Relaxed structures from a DFT study of vanadium on Hf's site in free-standing monolayer 1T-HfS2

They can include metastable forms and reference structures, such as a clean host or a free molecule. Learned potentials proposed many of the starting structures, and made any amorphous part.

A slab (Hf35S72V, charge -2, net moment 3 μB), relaxed in rev-vdW-DF2:
108
Lattice="21.7761 0 0 -10.888 18.8586 0 0 0 19" pbc="T T F"
S 1.763 1.017 8.035
S 5.425 1.032 8.044
S 9.068 1.036 8.048
S 12.708 1.036 8.047
S 16.352 1.032 8.042
S 20.014 1.017 8.034
S 0 4.182 8.044
S 3.607 4.182 8.044
S 7.252 4.187 8.031
S 10.888 4.186 8.033
S 14.524 4.187 8.03
S 18.17 4.181 8.042
S 5.431 7.335 8.049
S 9.069 7.336 8.034
S 12.706 7.336 8.033
S 16.345 7.336 8.047
S 7.251 10.487 8.049
S 10.888 10.485 8.032
S 14.525 10.488 8.048
S 9.07 13.644 8.044
S 12.706 13.645 8.044
S -7.266 16.767 8.045
S 7.266 16.767 8.044
S 10.888 16.823 8.035
S -1.801 7.33 8.065
S 1.802 7.33 8.066
S -3.621 10.482 8.065
S 0 10.476 8.076
S 3.621 10.482 8.065
S -5.441 13.634 8.067
S -1.815 13.621 8.076
S 1.815 13.62 8.076
S 5.441 13.634 8.067
S -3.64 16.754 8.067
S 0 16.754 8.065
S 3.64 16.754 8.066
V 0 0 9.499
Hf 3.505 0 9.499
Hf 7.21 0 9.501
Hf 10.888 0 9.5
Hf 14.567 0 9.499
Hf 18.271 0.001 9.499
Hf -1.753 3.036 9.498
Hf 1.752 3.035 9.499
Hf 5.402 3.119 9.464
Hf 9.06 3.133 9.477
Hf 12.716 3.133 9.476
Hf 16.373 3.12 9.462
Hf -3.605 6.244 9.499
Hf 0 6.238 9.536
Hf 3.605 6.243 9.5
Hf 7.243 6.28 9.477
Hf 10.888 6.287 9.475
Hf 14.533 6.28 9.476
Hf -5.444 9.43 9.5
Hf -1.817 9.412 9.523
Hf 1.817 9.412 9.524
Hf 5.444 9.429 9.501
Hf 9.071 9.446 9.478
Hf 12.705 9.447 9.477
Hf -7.283 12.616 9.501
Hf -3.645 12.579 9.524
Hf 0 12.572 9.526
Hf 3.645 12.578 9.524
Hf 7.284 12.615 9.501
Hf 10.888 12.621 9.465
Hf -5.486 15.74 9.537
Hf -1.828 15.726 9.524
Hf 1.828 15.726 9.524
Hf 5.485 15.74 9.536
Hf -9.136 15.823 9.5
Hf 9.135 15.824 9.499
S 7.248 2.104 10.935
S 10.888 2.105 10.936
S 14.528 2.105 10.933
S 5.447 5.225 10.935
S 9.073 5.238 10.925
S 12.704 5.238 10.924
S 16.33 5.225 10.933
S 7.267 8.377 10.937
S 10.888 8.382 10.925
S 14.509 8.377 10.936
S 9.086 11.529 10.935
S 12.69 11.529 10.935
S 0 2.035 10.963
S 3.621 2.091 10.955
S 18.154 2.091 10.953
S -1.818 5.213 10.955
S 1.818 5.213 10.956
S -3.637 8.371 10.952
S 0 8.373 10.969
S 3.637 8.371 10.953
S -5.457 11.523 10.953
S -1.819 11.522 10.968
S 1.818 11.522 10.968
S 5.457 11.524 10.953
S -7.282 14.678 10.957
S -3.637 14.672 10.97
S 0 14.672 10.968
S 3.637 14.672 10.97
S 7.282 14.678 10.957
S 10.888 14.677 10.955
S -9.126 17.842 10.964
S -5.464 17.827 10.957
S -1.82 17.823 10.953
S 1.82 17.823 10.952
S 5.464 17.827 10.956
S 9.126 17.842 10.963
